Relaxed structures from a DFT study of the intrinsic stacking fault on (111) in a random zinc-blende CdTe0.667Se0.333 alloy

They can include metastable forms and reference structures, such as a clean host or a free molecule. Learned potentials proposed many of the starting structures, and made any amorphous part.

The alloy (Cd72Se24Te48), relaxed in r2SCAN:
144
Lattice="13.6036 -7.854 0 0 15.7081 0 2.2673 1.309 22.2258" pbc="T T T"
Cd 8.934 -2.674 0.415
Cd 11.306 1.334 0.422
Cd 9.064 5.271 0.43
Cd 13.626 5.355 0.379
Cd 2.388 9.114 0.43
Cd 11.486 9.112 0.421
Cd 6.712 9.249 0.375
Cd 13.572 -2.662 0.462
Cd 4.67 -2.583 0.555
Cd 2.276 1.199 0.569
Cd 6.668 1.256 0.601
Cd 4.523 5.339 0.55
Te 8.976 -2.575 3.237
Te 11.29 1.319 3.235
Se 4.518 5.151 3.233
Te 9.021 5.219 3.242
Te 13.673 5.303 3.201
Te 6.743 9.195 3.205
Te 13.665 -2.705 3.278
Se 2.325 1.309 3.268
Se 6.658 1.286 3.285
Te 2.349 9.159 3.257
Te 11.439 9.176 3.25
Se 4.563 13.161 3.253
Cd 8.881 2.528 4.099
Cd 13.62 2.641 4.133
Cd 6.651 6.502 4.087
Cd 2.398 14.485 4.121
Cd 11.36 -1.35 4.156
Cd 6.681 -1.234 4.219
Cd 4.494 2.617 4.168
Cd 2.389 6.479 4.155
Cd 11.338 6.527 4.205
Cd 9.092 10.459 4.153
Cd 4.547 10.665 4.235
Cd 13.769 -5.335 4.338
Se 6.728 -1.3 6.897
Se 4.474 2.559 6.881
Te 8.968 2.558 6.925
Te 6.721 6.536 6.911
Se 4.562 10.545 6.918
Se 13.673 -5.232 7.031
Te 11.345 -1.372 6.981
Te 13.668 2.645 6.964
Te 2.268 6.51 6.977
Te 11.37 6.604 7.023
Te 9.086 10.49 6.981
Te 2.348 14.462 6.963
Cd 8.908 -2.518 7.823
Cd 6.619 1.22 7.794
Cd 11.339 1.308 7.846
Cd 4.515 5.048 7.841
Cd 9.041 5.233 7.843
Cd 6.697 9.216 7.82
Cd 2.278 1.416 7.94
Cd 2.432 9.209 7.853
Cd 4.637 13.048 7.855
Cd 13.618 -2.729 8.007
Cd 13.666 5.274 7.981
Cd 11.466 9.273 7.98
Te 6.729 1.25 10.633
Se 2.15 1.349 10.626
Te 6.816 9.169 10.65
Se 13.621 -2.715 10.703
Te 9.085 -2.619 10.655
Te 11.385 1.31 10.664
Te 4.43 5.171 10.663
Te 9.141 5.262 10.665
Se 13.628 5.332 10.653
Te 2.273 9.164 10.69
Se 11.469 9.191 10.665
Te 4.511 13.095 10.685
Cd 11.468 -1.382 11.547
Cd 4.375 2.497 11.549
Cd 13.621 2.81 11.529
Cd 6.765 6.491 11.544
Cd 11.466 6.648 11.527
Cd 9.23 10.388 11.49
Cd 2.19 14.521 11.474
Cd 13.606 -5.229 11.648
Cd 9.04 2.592 11.574
Cd 2.122 6.499 11.659
Cd 4.551 10.467 11.736
Cd 6.807 -1.349 11.755
Se 13.602 -5.2 14.343
Se 2.216 6.55 14.349
Te 9.099 10.486 14.321
Te 2.288 14.455 14.313
Se 6.781 -1.38 14.419
Te 11.373 -1.358 14.382
Te 4.453 2.594 14.356
Te 9.072 2.56 14.398
Te 13.646 2.621 14.357
Te 6.727 6.545 14.362
Te 11.413 6.604 14.371
Se 4.552 10.462 14.393
Cd 2.15 4.002 15.205
Cd 4.392 7.896 15.198
Cd 2.384 11.781 15.211
Cd 6.744 11.763 15.236
Cd 4.641 -0.054 15.309
Cd 8.977 -0.131 15.293
Cd 13.677 -0.031 15.33
Cd 6.762 3.889 15.306
Cd 9.043 7.846 15.287
Cd 11.425 -4 15.364
Cd 11.358 3.946 15.365
Cd 13.674 8.025 15.363
Se 11.36 -3.916 18.043
Se 13.55 0.027 18.01
Te 2.161 3.934 18.033
Se 11.378 3.952 18.038
Te 4.481 7.849 18.035
Se 13.614 7.934 18.04
Te 2.229 11.792 18.027
Te 4.534 0.008 18.137
Te 9.095 -0.03 18.122
Te 6.832 3.855 18.129
Te 9.139 7.842 18.106
Te 6.861 11.722 18.073
Cd 13.514 5.368 18.813
Cd 13.472 -2.501 18.88
Cd 11.42 1.409 18.879
Cd 2.122 9.11 18.938
Cd 11.462 9.263 18.905
Cd 4.505 5.196 18.99
Cd 9.188 5.156 18.984
Cd 4.56 13.043 19.017
Cd 9.186 -2.697 19.055
Cd 2.18 1.285 19.061
Cd 6.796 9.085 19.112
Cd 6.823 1.252 19.255
Te 13.62 5.298 21.648
Se 9.022 -2.619 21.744
Te 13.539 -2.627 21.701
Se 2.342 1.338 21.749
Te 11.249 1.321 21.722
Te 11.348 9.242 21.727
Te 4.56 5.174 21.817
Te 9.028 5.205 21.814
Se 6.834 9.146 21.791
Te 2.287 9.157 21.753
Te 4.626 13.119 21.824
Se 6.774 1.262 21.932

The alloy (Cd72Se24Te48), relaxed in r2SCAN:
144
Lattice="13.6036 -7.854 0 0 15.7081 0 -2.2673 1.309 22.2263" pbc="T T T"
Cd 11.473 -6.601 0.426
Cd 8.928 -2.686 0.404
Cd 11.297 1.337 0.408
Cd 9.057 5.266 0.436
Cd 2.391 9.129 0.428
Cd 6.71 9.242 0.386
Cd 0.009 13.215 0.373
Cd 2.273 1.205 0.542
Cd -0.037 5.204 0.477
Cd 4.527 5.347 0.546
Cd 4.677 -2.589 0.559
Cd 6.675 1.242 0.62
Te 8.96 -2.586 3.226
Se 2.329 1.312 3.236
Te 11.272 1.324 3.22
Se 4.542 5.167 3.228
Te 9.013 5.219 3.25
Te 6.748 9.192 3.218
Te 0.046 13.159 3.192
Te 11.406 -6.54 3.256
Se 4.595 -2.562 3.258
Se 6.682 1.273 3.306
Te 0.05 5.164 3.293
Te 2.366 9.172 3.255
Cd 2.409 -1.24 4.039
Cd 11.321 -1.341 4.139
Cd 8.888 2.545 4.143
Cd 4.507 2.621 4.116
Cd 2.403 6.484 4.133
Cd 6.665 6.515 4.133
Cd 0.011 10.484 4.094
Cd 9.076 -5.236 4.193
Cd 11.318 6.524 4.233
Cd 6.697 -1.24 4.271
Cd 0.151 2.503 4.286
Cd 4.567 10.656 4.278
Se 4.5 2.569 6.822
Te 2.359 -1.275 6.87
Te 0.051 10.469 6.923
Te 9.056 -5.185 7.03
Se 6.77 -1.307 6.954
Te 11.273 -1.343 6.965
Se 0.044 2.58 6.973
Te 8.99 2.598 6.973
Te 2.3 6.496 6.95
Te 6.755 6.568 6.966
Se 4.597 10.527 6.965
Te 11.356 6.593 7.052
Cd 4.629 -2.646 7.834
Cd 6.627 1.238 7.776
Cd 2.3 1.394 7.801
Cd 4.551 5.035 7.827
Cd -0.023 5.122 7.81
Cd 2.419 9.208 7.814
Cd 11.349 1.311 7.903
Cd 0.09 13.107 7.898
Cd 11.427 -6.435 7.975
Cd 8.928 -2.525 8.002
Cd 9.042 5.25 7.979
Cd 6.722 9.219 7.966
Te 2.239 1.29 10.636
Te 6.812 1.285 10.606
Te -0.117 5.199 10.643
Te 4.614 5.214 10.647
Te 2.332 9.161 10.647
Se 9.058 -2.675 10.695
Te 11.315 1.32 10.73
Se 9.072 5.324 10.653
Se 6.902 9.166 10.653
Se 11.234 9.209 10.655
Te 4.602 13.048 10.661
Te -0.019 13.119 10.723
Cd -0.137 2.524 11.533
Cd 9.031 2.798 11.516
Cd 2.246 6.474 11.515
Cd 6.911 6.631 11.529
Cd 11.238 6.666 11.484
Cd 9.05 -5.216 11.586
Cd 6.926 -1.364 11.601
Cd 4.536 2.584 11.649
Cd 4.714 10.369 11.567
Cd 11.174 -1.351 11.671
Cd 2.316 -1.336 11.702
Cd 0.039 10.463 11.693
Se 9.06 -5.196 14.302
Te -0.076 2.597 14.344
Te 9.093 2.619 14.348
Te 2.194 6.541 14.34
Te 11.346 6.599 14.32
Te 6.835 -1.348 14.421
Se 11.283 -1.308 14.357
Te 6.869 6.604 14.373
Se 0.019 10.457 14.362
Te 4.563 10.488 14.376
Se 2.253 14.332 14.382
Te 4.542 2.56 14.452
Cd 11.213 -3.864 15.19
Cd 11.45 3.913 15.187
Cd -0.137 7.896 15.184
Cd 2.189 11.777 15.227
Cd 0.11 -0.057 15.285
Cd 4.425 -0.14 15.316
Cd 9.152 -0.025 15.344
Cd 2.218 3.897 15.316
Cd 4.497 7.834 15.3
Cd 9.129 8.039 15.35
Cd 6.832 3.956 15.389
Cd 6.909 11.708 15.373
Te 11.232 -3.92 18.021
Se 9.024 0.029 18.022
Te 11.3 3.937 18.01
Te -0.05 7.853 18.024
Se 9.079 7.938 18.029
Se 6.834 -3.918 18.052
Te 0.002 0.012 18.12
Te 4.558 -0.035 18.139
Te 2.293 3.857 18.139
Se 6.847 3.953 18.055
Te 4.603 7.834 18.117
Te 2.318 11.727 18.066
Cd 8.989 5.373 18.804
Cd 8.946 -2.502 18.887
Cd 11.2 1.263 18.942
Cd 6.887 1.405 18.879
Cd 6.928 9.259 18.906
Cd 4.652 5.149 18.999
Cd -0.035 5.205 18.99
Cd 0.02 13.051 19.014
Cd 2.261 9.091 19.106
Cd 11.25 9.14 19.051
Cd 4.651 12.999 19.051
Cd 2.284 1.25 19.261
Te 9.077 5.301 21.639
Te 9.008 -2.629 21.707
Se -2.203 1.343 21.741
Te 6.711 1.312 21.721
Te 6.806 9.234 21.728
Se 4.483 13.076 21.739
Te 11.358 1.312 21.757
Te 0.02 5.189 21.817
Te 4.489 5.192 21.827
Se 2.296 9.152 21.787
Te 0.086 13.132 21.822
Se 2.241 1.259 21.938

The alloy (Cd72Se24Te48), relaxed in r2SCAN:
144
Lattice="13.6036 -7.854 0 0 15.7081 0 0 -2.618 22.2271" pbc="T T T"
Cd 11.482 -6.609 0.406
Cd 8.935 -2.685 0.415
Cd 11.301 1.344 0.419
Cd 9.063 5.266 0.435
Cd 2.378 9.127 0.429
Cd 6.712 9.241 0.382
Cd 0.016 13.205 0.389
Cd 13.566 -2.657 0.468
Cd 4.672 -2.588 0.547
Cd 4.527 5.344 0.542
Cd 2.278 1.196 0.555
Cd 6.679 1.254 0.612
Te 11.423 -6.554 3.233
Se 4.569 -2.551 3.243
Te 8.976 -2.578 3.237
Te 11.283 1.34 3.233
Se 4.54 5.163 3.224
Te 9.025 5.216 3.249
Te 6.746 9.184 3.213
Te 0.05 13.147 3.212
Se 2.331 1.302 3.252
Se 6.685 1.293 3.297
Te 0.056 5.167 3.283
Te 2.335 9.174 3.257
Cd 11.347 -1.322 4.147
Cd 2.391 -1.241 4.092
Cd 4.505 2.623 4.128
Cd 2.408 6.488 4.128
Cd 6.671 6.498 4.125
Cd 9.094 -5.252 4.151
Cd 6.679 -1.23 4.217
Cd 8.896 2.545 4.157
Cd 11.327 6.521 4.241
Cd 0.003 10.491 4.176
Cd 4.549 10.659 4.226
Cd 0.149 2.51 4.275
Se 4.493 2.574 6.834
Te 2.326 -1.279 6.929
Se 6.719 -1.29 6.894
Te 2.306 6.509 6.947
Se 4.568 10.53 6.907
Te 9.094 -5.221 6.98
Te 11.327 -1.315 6.972
Se 0.031 2.598 6.96
Te 8.996 2.591 6.991
Te 6.767 6.527 6.954
Te 0.05 10.486 7.011
Te 11.35 6.599 7.063
Cd 4.625 -2.67 7.824
Cd 8.91 -2.518 7.79
Cd 6.624 1.239 7.775
Cd 2.278 1.418 7.798
Cd 4.539 5.045 7.845
Cd 6.704 9.22 7.829
Cd 0.011 5.118 7.85
Cd 2.439 9.201 7.851
Cd 11.46 -6.442 8.02
Cd 11.337 1.32 7.984
Cd 9.059 5.243 8.011
Cd 0.044 13.128 8.007
Te 9.079 -2.603 10.618
Te 2.157 1.308 10.629
Te 6.834 1.318 10.606
Se 11.377 -6.597 10.71
Te 4.515 -2.674 10.653
Te 13.573 -2.634 10.69
Se 11.341 1.402 10.656
Te 4.574 5.19 10.667
Se 9.183 5.236 10.689
Se 13.501 5.264 10.679
Te 6.836 9.139 10.66
Te 2.261 9.185 10.687
Cd 9.202 -5.285 11.533
Cd 2.141 -1.387 11.477
Cd 11.318 -1.127 11.513
Cd 9.157 2.687 11.52
Cd 13.521 2.717 11.49
Cd 6.961 6.444 11.521
Cd 6.788 -1.311 11.627
Cd 4.5 2.535 11.604
Cd 11.332 6.568 11.607
Cd 13.465 -5.266 11.726
Cd 2.283 6.526 11.665
Cd 4.565 10.427 11.761
Te 2.195 -1.323 14.305
Te 11.371 -1.311 14.345
Se 2.283 6.529 14.342
Te 6.826 6.56 14.344
Se 11.329 6.586 14.317
Te 0.016 10.518 14.324
Te 9.105 -5.279 14.372
Se 13.558 -5.235 14.396
Te 6.809 -1.361 14.436
Te 4.46 2.605 14.405
Te 9.132 2.665 14.366
Se 4.516 10.401 14.422
Cd 13.492 -7.804 15.199
Cd 2.13 3.987 15.206
Cd 0.12 7.835 15.196
Cd 4.456 7.833 15.23
Cd 6.712 -4.064 15.299
Cd 11.403 -3.956 15.339
Cd 4.483 -0.055 15.334
Cd 6.779 3.919 15.301
Cd 11.394 4.103 15.339
Cd 2.371 11.744 15.282
Cd 9.103 0.019 15.386
Cd 9.163 7.788 15.358
Te 13.501 -7.852 18.028
Se 11.283 -3.898 18.017
Te 13.567 0.01 18.014
Te 2.214 3.931 18.043
Se 11.346 4.012 18.022
Se 9.097 7.868 18.039
Te 6.83 -3.959 18.129
Se 9.117 0.025 18.053
Te 6.871 3.917 18.118
Te 4.588 7.798 18.068
Te 2.27 11.799 18.117
Te 4.561 -0.072 18.151
Cd 11.255 1.45 18.804
Cd 11.209 -6.43 18.879
Cd 13.456 -2.665 18.944
Cd 9.153 -2.52 18.889
Cd 9.198 5.338 18.9
Cd 6.923 1.229 18.989
Cd 2.232 1.276 18.996
Cd 2.288 9.127 19.006
Cd 4.528 5.167 19.118
Cd 13.518 5.207 19.055
Cd 6.919 9.079 19.052
Cd 4.557 -2.681 19.261
Te 11.35 1.375 21.64
Te 11.274 -6.561 21.7
Se 0.075 -2.598 21.744
Te 8.984 -2.614 21.73
Te 9.075 5.307 21.721
Se 6.756 9.152 21.742
Te 2.289 1.251 21.823
Te 6.761 1.273 21.819
Te 0.013 5.234 21.758
Se 4.558 5.227 21.797
Te 2.353 9.2 21.815
Se 4.515 -2.666 21.937

The alloy (Cd72Se24Te48), relaxed in r2SCAN:
144
Lattice="13.6036 -7.854 0 0 15.7081 0 -2.2673 1.309 22.2275" pbc="T T T"
Cd 11.48 -6.613 0.439
Cd 8.93 -2.693 0.411
Cd 11.303 1.319 0.417
Cd 9.066 5.261 0.448
Cd 2.382 9.126 0.42
Cd 6.71 9.247 0.37
Cd 0.008 13.207 0.403
Cd 4.676 -2.581 0.538
Cd 2.276 1.208 0.545
Cd -0.028 5.187 0.473
Cd 4.532 5.353 0.532
Cd 6.683 1.25 0.59
Te 8.96 -2.597 3.234
Se 4.573 -2.532 3.234
Se 2.331 1.323 3.24
Te 11.275 1.286 3.232
Se 4.537 5.179 3.215
Te 2.338 9.181 3.248
Te 6.728 9.212 3.203
Te 0.041 13.147 3.224
Te 11.424 -6.569 3.269
Se 6.684 1.287 3.273
Te 0.071 5.136 3.289
Te 9.017 5.205 3.261
Cd 11.347 -1.388 4.141
Cd 2.393 -1.219 4.055
Cd 8.897 2.52 4.136
Cd 4.518 2.632 4.101
Cd 2.401 6.5 4.124
Cd 6.667 6.529 4.092
Cd -0.014 10.472 4.133
Cd 6.685 -1.22 4.224
Cd 9.088 10.442 4.161
Cd 4.531 10.689 4.232
Cd 0.153 2.489 4.32
Cd 11.312 6.502 4.273
Se 4.517 2.594 6.802
Se 6.735 -1.289 6.899
Te 2.327 -1.242 6.888
Te 2.311 6.517 6.938
Te 6.76 6.577 6.916
Se 4.547 10.595 6.911
Te 9.07 -5.214 6.989
Te 11.312 -1.415 6.965
Se 0.056 2.578 7.007
Te 8.994 2.562 6.964
Te 0.015 10.482 6.962
Te 11.349 6.555 7.093
Cd 6.725 -3.819 7.792
Cd 8.95 -0.132 7.835
Cd 4.634 0.103 7.791
Cd 2.327 3.798 7.762
Cd 6.629 3.892 7.79
Cd 4.529 8.063 7.79
Cd 2.355 11.806 7.849
Cd -0.018 7.819 7.878
Cd 11.461 -4.044 7.993
Cd 0.068 0.079 7.967
Cd 11.303 3.873 8.015
Cd 9.022 7.868 8.02
Te 6.87 -3.943 10.624
Te 4.506 0.019 10.63
Te 2.242 3.867 10.585
Te 6.846 3.982 10.616
Te 4.592 7.91 10.616
Se -0.043 15.703 10.645
Se 11.335 -4.025 10.691
Te 9.103 -0.051 10.66
Se 11.335 3.973 10.69
Te -0.074 7.842 10.711
Se 9.147 7.886 10.697
Te 2.194 11.841 10.681
Cd 11.347 6.553 11.448
Cd -0.081 2.527 11.492
Cd 9.168 2.644 11.522
Cd 2.299 6.537 11.51
Cd 6.783 -1.312 11.641
Cd 2.143 -1.198 11.641
Cd 4.576 2.658 11.627
Cd 6.948 6.647 11.572
Cd 9.158 10.403 11.634
Cd -0.127 10.522 11.642
Cd 4.526 10.544 11.608
Cd 11.319 -1.517 11.666
Se 9.079 -5.211 14.344
Te -0.049 2.61 14.315
Te 2.218 6.55 14.338
Te 11.374 6.576 14.297
Se -0.009 10.469 14.321
Se 2.215 14.365 14.333
Se 11.311 -1.342 14.355
Te 4.558 2.575 14.435
Te 9.126 2.58 14.358
Te 6.881 6.599 14.41
Te 4.528 10.519 14.415
Te 6.804 -1.348 14.455
Cd 11.242 -3.886 15.212
Cd 11.451 3.911 15.222
Cd -0.125 7.906 15.154
Cd 2.14 11.816 15.207
Cd 4.385 -0.124 15.301
Cd 9.166 -0.066 15.332
Cd 0.099 -0.032 15.293
Cd 2.238 3.907 15.314
Cd 4.509 7.851 15.308
Cd 6.86 3.936 15.384
Cd 9.163 8.014 15.355
Cd 6.909 11.7 15.376
Te 11.24 -3.927 18.038
Se 9.025 0.01 18.015
Te 11.296 3.935 18.034
Te -0.048 7.861 18
Se 9.088 7.928 18.038
Se 6.834 -3.923 18.057
Te -0.004 0.021 18.122
Te 4.545 -0.029 18.126
Te 2.299 3.866 18.133
Se 6.855 3.942 18.052
Te 4.603 7.846 18.124
Te 2.3 11.745 18.05
Cd 8.985 5.368 18.825
Cd 8.946 -2.514 18.897
Cd 11.198 1.248 18.937
Cd 6.889 1.391 18.869
Cd 6.937 9.254 18.913
Cd -0.028 5.217 18.979
Cd 4.663 5.154 18.985
Cd 4.644 13.003 19.035
Cd 0.013 13.062 19.023
Cd 2.254 9.107 19.094
Cd 11.248 9.136 19.073
Cd 2.281 1.26 19.255
Te 9.011 -2.642 21.718
Te 6.718 1.301 21.713
Te 9.083 5.288 21.659
Te 6.811 9.229 21.737
Se 4.485 13.081 21.726
Se -2.197 1.331 21.759
Te 11.359 1.295 21.753
Te 0.031 5.186 21.806
Te 4.498 5.201 21.814
Se 2.293 9.159 21.776
Te 0.081 13.134 21.829
Se 2.243 1.268 21.929

The alloy (Cd72Se24Te48), relaxed in r2SCAN:
144
Lattice="13.6036 -7.854 0 0 15.7081 0 0 -2.618 22.2264" pbc="T T T"
Cd 11.482 -6.61 0.447
Cd 8.93 -2.692 0.414
Cd 11.3 1.328 0.418
Cd 9.064 5.268 0.446
Cd 2.378 9.131 0.422
Cd 6.71 9.25 0.374
Cd 0.012 13.204 0.387
Cd 13.577 -2.664 0.482
Cd 4.665 -2.582 0.537
Cd 2.28 1.203 0.542
Cd 4.534 5.353 0.532
Cd 6.676 1.256 0.593
Te 8.967 -2.604 3.236
Se 4.562 -2.535 3.234
Se 2.341 1.314 3.237
Te 11.275 1.285 3.231
Se 4.546 5.179 3.214
Te 6.736 9.207 3.205
Te 0.048 13.139 3.209
Te 11.426 -6.561 3.276
Se 6.677 1.288 3.277
Te 0.077 5.135 3.298
Te 9.014 5.212 3.26
Te 2.332 9.176 3.25
Cd 11.35 -1.387 4.147
Cd 2.382 -1.221 4.074
Cd 8.895 2.524 4.121
Cd 4.513 2.639 4.112
Cd 13.584 2.617 4.141
Cd 2.412 6.495 4.126
Cd 6.666 6.531 4.116
Cd 9.086 -5.268 4.183
Cd 6.686 -1.229 4.204
Cd 11.324 6.501 4.249
Cd 4.535 10.68 4.214
Cd 0.17 2.483 4.314
Se 4.496 2.618 6.814
Se 6.74 -1.3 6.878
Te 2.301 -1.232 6.908
Te 8.996 2.575 6.948
Te 2.331 6.505 6.943
Te 6.744 6.583 6.943
Se 4.556 10.575 6.893
Te 9.062 -5.216 7.011
Te 11.317 -1.409 6.968
Se 0.081 2.566 7.002
Te 0.006 10.488 6.968
Te 11.363 6.558 7.069
Cd 4.643 0.11 7.733
Cd 6.704 -3.821 7.804
Cd 8.944 -0.117 7.809
Cd 2.31 3.807 7.831
Cd 6.631 3.887 7.792
Cd 4.515 8.069 7.845
Cd 2.376 11.794 7.814
Cd 11.489 -4.058 7.946
Cd 0.009 7.815 7.859
Cd 0.038 0.093 8.025
Cd 11.292 3.895 8.017
Cd 9.039 7.844 8.007
Se 11.379 -4.063 10.637
Te 6.827 -3.956 10.641
Te 4.532 0.033 10.562
Te 9.105 -0.027 10.632
Te 6.858 3.964 10.614
Te 2.238 11.817 10.639
Se 13.498 -7.826 10.712
Te 13.569 -0.017 10.686
Te 2.196 3.885 10.669
Se 11.32 4.009 10.696
Se 9.171 7.841 10.682
Te 4.56 7.923 10.68
Cd 9.175 -5.318 11.493
Cd 11.327 -1.543 11.516
Cd 2.147 -1.191 11.468
Cd 13.478 2.687 11.536
Cd 6.944 6.645 11.52
Cd 6.794 -1.301 11.608
Cd 9.188 2.65 11.567
Cd 4.567 2.653 11.59
Cd 11.33 6.538 11.615
Cd 13.505 -5.317 11.676
Cd 2.287 6.547 11.657
Cd 4.511 10.54 11.749
Te 9.1 -5.284 14.343
Te 2.209 -1.282 14.299
Se 2.287 6.531 14.337
Te 6.824 6.592 14.347
Se 11.332 6.579 14.329
Se 13.563 -5.239 14.36
Te 6.803 -1.358 14.422
Te 11.374 -1.386 14.351
Te 4.481 2.636 14.395
Te 9.146 2.655 14.407
Se 4.502 10.428 14.413
Te 0.016 10.513 14.365
Cd 13.493 -7.794 15.194
Cd 2.128 3.984 15.189
Cd 0.108 7.81 15.183
Cd 4.448 7.858 15.222
Cd 6.712 -4.061 15.283
Cd 4.498 -0.023 15.333
Cd 6.795 3.944 15.301
Cd 2.368 11.779 15.277
Cd 11.406 -4.009 15.367
Cd 9.113 -0.013 15.372
Cd 11.4 4.107 15.371
Cd 9.17 7.796 15.363
Te 13.503 -7.854 18.025
Se 11.283 -3.926 18.037
Se 9.123 0.012 18.043
Te 13.558 -0.004 18.007
Te 2.213 3.929 18.028
Se 11.346 4.007 18.05
Se 9.097 7.866 18.044
Te 6.83 -3.961 18.112
Te 4.57 -0.064 18.146
Te 6.874 3.926 18.119
Te 4.579 7.806 18.059
Te 2.265 11.807 18.113
Cd 11.254 1.438 18.813
Cd 11.213 -6.453 18.906
Cd 13.457 -2.677 18.945
Cd 9.153 -2.53 18.884
Cd 9.2 5.34 18.917
Cd 6.937 1.233 18.978
Cd 2.233 1.278 18.987
Cd 2.275 9.131 18.991
Cd 6.914 9.08 19.042
Cd 4.524 5.172 19.106
Cd 13.517 5.211 19.068
Cd 4.559 -2.679 19.244
Te 11.346 1.365 21.65
Te 11.28 -6.568 21.724
Te 8.981 -2.622 21.724
Te 9.079 5.311 21.738
Se 6.75 9.158 21.731
Se 0.069 -2.593 21.755
Te 2.297 1.258 21.813
Te 6.767 1.278 21.809
Te 0.017 5.225 21.759
Se 4.559 5.234 21.785
Te 2.348 9.204 21.803
Se 4.513 -2.662 21.92

The alloy (Cd72Se24Te48), relaxed in r2SCAN:
144
Lattice="13.6036 -7.854 0 0 15.7081 0 2.2673 1.309 22.2261" pbc="T T T"
Cd 8.933 -2.69 0.413
Cd 11.303 1.318 0.415
Cd 13.618 5.351 0.391
Cd 2.378 9.122 0.421
Cd 11.479 9.101 0.443
Cd 6.709 9.253 0.378
Cd 13.575 -2.666 0.471
Cd 4.665 -2.579 0.54
Cd 2.278 1.201 0.538
Cd 4.528 5.348 0.535
Cd 9.064 5.264 0.462
Cd 6.676 1.252 0.592
Te 8.968 -2.597 3.235
Se 2.341 1.315 3.233
Te 11.28 1.287 3.228
Se 4.543 5.174 3.216
Te 13.656 5.291 3.212
Te 2.341 9.175 3.249
Te 6.737 9.213 3.209
Se 4.567 13.173 3.238
Te 13.676 -2.711 3.288
Se 6.676 1.289 3.276
Te 9.014 5.21 3.274
Te 11.425 9.153 3.274
Cd 8.897 2.515 4.123
Cd 4.511 2.635 4.121
Cd 13.593 2.62 4.131
Cd 2.41 6.493 4.124
Cd 6.661 6.534 4.108
Cd 2.391 14.49 4.076
Cd 11.349 -1.382 4.152
Cd 6.688 -1.225 4.207
Cd 11.326 6.507 4.247
Cd 9.087 10.449 4.186
Cd 4.535 10.683 4.229
Cd 13.776 -5.362 4.302
Se 4.49 2.607 6.825
Se 6.74 -1.297 6.881
Te 8.99 2.552 6.95
Te 2.329 6.498 6.939
Te 6.732 6.585 6.934
Se 4.553 10.579 6.909
Te 2.32 14.473 6.909
Se 13.688 -5.277 6.989
Te 11.307 -1.407 6.974
Te 13.623 2.625 6.958
Te 9.058 10.504 7.014
Te 11.366 6.558 7.066
Cd 4.652 0.105 7.77
Cd 2.309 3.807 7.847
Cd 6.63 3.888 7.772
Cd 4.504 8.068 7.848
Cd 2.37 11.798 7.838
Cd 6.699 11.9 7.818
Cd 11.496 -4.056 7.948
Cd 8.933 -0.133 7.85
Cd 13.611 -0.049 7.85
Cd 11.295 3.878 7.977
Cd 9.031 7.848 7.978
Cd 13.659 7.954 7.988
Se 11.397 -4.065 10.637
Te 4.545 0.021 10.602
Te 6.855 3.964 10.591
Te 9.082 -0.061 10.678
Te 13.564 -0.032 10.676
Te 2.191 3.895 10.687
Se 11.323 3.984 10.652
Se 9.157 7.845 10.65
Te 4.537 7.92 10.683
Se 13.527 7.9 10.669
Te 2.217 11.83 10.663
Te 6.828 11.783 10.656
Cd 11.338 -1.551 11.541
Cd 9.185 2.646 11.527
Cd 13.462 2.66 11.537
Cd 11.355 6.538 11.485
Cd 6.932 6.643 11.495
Cd 9.179 10.397 11.453
Cd 2.14 14.532 11.507
Cd 4.566 2.661 11.581
Cd 13.51 -5.328 11.698
Cd 6.776 -1.304 11.739
Cd 2.267 6.553 11.705
Cd 4.512 10.545 11.722
Te 6.764 6.573 14.321
Te 11.398 6.577 14.343
Te 9.084 10.498 14.296
Te 2.285 14.463 14.342
Se 13.58 -5.215 14.386
Se 6.766 -1.366 14.406
Te 11.353 -1.393 14.38
Te 4.5 2.634 14.385
Te 9.102 2.57 14.361
Te 13.624 2.591 14.366
Se 2.253 6.554 14.387
Se 4.54 10.482 14.382
Cd 2.153 3.991 15.197
Cd 4.433 7.915 15.193
Cd 2.36 11.776 15.203
Cd 6.733 11.778 15.223
Cd 8.971 -0.122 15.264
Cd 13.67 -0.064 15.318
Cd 4.641 -0.028 15.308
Cd 6.82 3.928 15.301
Cd 9.062 7.865 15.287
Cd 11.4 -4.016 15.397
Cd 11.361 3.942 15.393
Cd 13.646 8.002 15.372
Se 13.55 0.009 18.003
Te 2.164 3.928 18.03
Te 4.496 7.854 18.028
Te 2.223 11.783 18.023
Se 11.356 -3.922 18.069
Te 4.532 0.017 18.137
Te 9.094 -0.024 18.097
Te 6.852 3.87 18.123
Se 11.384 3.948 18.056
Te 9.145 7.851 18.105
Se 13.606 7.923 18.05
Te 6.857 11.731 18.06
Cd 13.519 5.362 18.832
Cd 13.478 -2.512 18.891
Cd 11.423 1.396 18.872
Cd 2.123 9.097 18.926
Cd 11.464 9.258 18.929
Cd 9.179 -2.686 19.048
Cd 4.511 5.198 18.974
Cd 9.2 5.168 18.993
Cd 4.553 13.047 19.004
Cd 2.173 1.282 19.064
Cd 6.803 9.098 19.109
Cd 6.83 1.26 19.238
Se 9.017 -2.619 21.735
Te 13.543 -2.64 21.713
Te 11.248 1.304 21.715
Te 13.613 5.289 21.665
Te 2.286 9.148 21.744
Te 11.343 9.232 21.748
Se 2.332 1.332 21.754
Te 4.564 5.18 21.803
Te 9.034 5.205 21.819
Se 6.83 9.157 21.788
Te 4.617 13.125 21.814
Se 6.779 1.265 21.915
